Relaxed structures: P6/mmm LaCu2(0001) on P-3m1 Sb2Te(0001)

1 cell of LaCu2(0001) on 1 of Sb2Te(0001), with [2-1-10] along [11-20]; the film is strained by +0.8% and +0.8% in the plane and −1.1% along its normal. The learned potential PET-MAD placed the film on the substrate, for up to three pairs of terminations. DFT then relaxed up to 6 Å on each side of the interface, with the rest of the substrate held and the rest of the film rigid, and the same atoms of each slab alone.

The interface (6 Cu, 3 La, 6 Sb and 3 Te atoms), relaxed in r2SCAN+rVV10:
18
Lattice="4.3157 0 0 -2.1579 3.7375 0 0 0 40.32" pbc="T T F"
Sb 0.004 0.003 6.817
Sb 0.005 2.499 8.332
Sb 2.154 1.243 10.634
Sb 0 0 12.148
Te 0 2.492 14.699
Sb 2.158 1.246 16.389
Te -2.14 3.728 18.397
Sb 0.025 2.48 20.238
Te 2.135 1.262 22.171
La -0.027 2.51 24.362
Cu 0 0.023 26.17
Cu 2.16 1.267 26.196
La 0.026 2.521 28.096
Cu 0.026 0.039 29.963
Cu 2.182 1.284 29.962
La 0.032 2.533 31.864
Cu 0.032 0.046 33.579
Cu 2.189 1.29 33.581

The strained slab of P6/mmm LaCu2(0001) alone (6 Cu and 3 La atoms), relaxed in r2SCAN+rVV10:
9
Lattice="4.3157 0 0 -2.1579 3.7375 0 0 0 22.4" pbc="T T F"
La -0.004 2.546 6.644
Cu -0.007 0.059 8.287
Cu 2.161 1.299 8.288
La -0.003 2.55 10.221
Cu 0.002 0.061 12.096
Cu 2.158 1.307 12.095
La 0.008 2.555 13.997
Cu 0.008 0.068 15.713
Cu 2.165 1.313 15.714

The interface (6 Cu, 3 La, 6 Sb and 3 Te atoms), relaxed in r2SCAN+rVV10:
18
Lattice="4.3157 0 0 -2.1579 3.7375 0 0 0 40.32" pbc="T T F"
Te 0 2.493 6.993
Sb 2.163 1.25 8.671
Te 0.001 0.002 10.635
Sb 0 2.492 12.554
Te 2.158 1.246 14.245
Sb 0 0 16.795
Sb 0.03 2.475 18.345
Sb 2.092 1.284 20.495
Sb -2.142 3.729 22.091
La 2.162 1.245 24.317
Cu 0.046 2.468 26.123
Cu -2.109 3.712 26.156
La 2.249 1.198 28.022
Cu 0.073 2.458 29.906
Cu -2.087 3.703 29.905
La 2.237 1.214 31.806
Cu 0.079 2.464 33.522
Cu -2.08 3.709 33.524

The interface (6 Cu, 3 La, 6 Sb and 3 Te atoms), relaxed in r2SCAN+rVV10:
18
Lattice="4.3157 0 0 -2.1579 3.7375 0 0 0 40.32" pbc="T T F"
Te 0 2.493 7.266
Sb 2.163 1.25 8.944
Te 0.001 0.002 10.907
Sb 0 2.492 12.826
Te 2.158 1.246 14.517
Sb 0 0 17.068
Sb 0.022 2.478 18.64
Sb 2.111 1.27 20.637
Sb -2.119 3.708 22.421
Cu 2.193 1.216 23.709
Cu 0.028 2.467 23.88
La -2.138 3.716 25.744
Cu 2.182 1.211 27.694
Cu 0.009 2.466 27.673
La 2.173 3.7 29.569
Cu 2.184 1.211 31.504
Cu 0.024 2.457 31.502
La -2.134 3.701 33.116

The strained slab of P6/mmm LaCu2(0001) alone (6 Cu and 3 La atoms), relaxed in r2SCAN+rVV10:
9
Lattice="4.3157 0 0 -2.1579 3.7375 0 0 0 22.4" pbc="T T F"
Cu 2.137 1.221 6.647
Cu -0.008 2.46 6.647
La 2.143 3.708 8.375
Cu 2.148 1.208 10.312
Cu -0.028 2.464 10.313
La 2.134 3.702 12.178
Cu 2.145 1.213 14.113
Cu -0.015 2.459 14.111
La 2.142 3.703 15.725
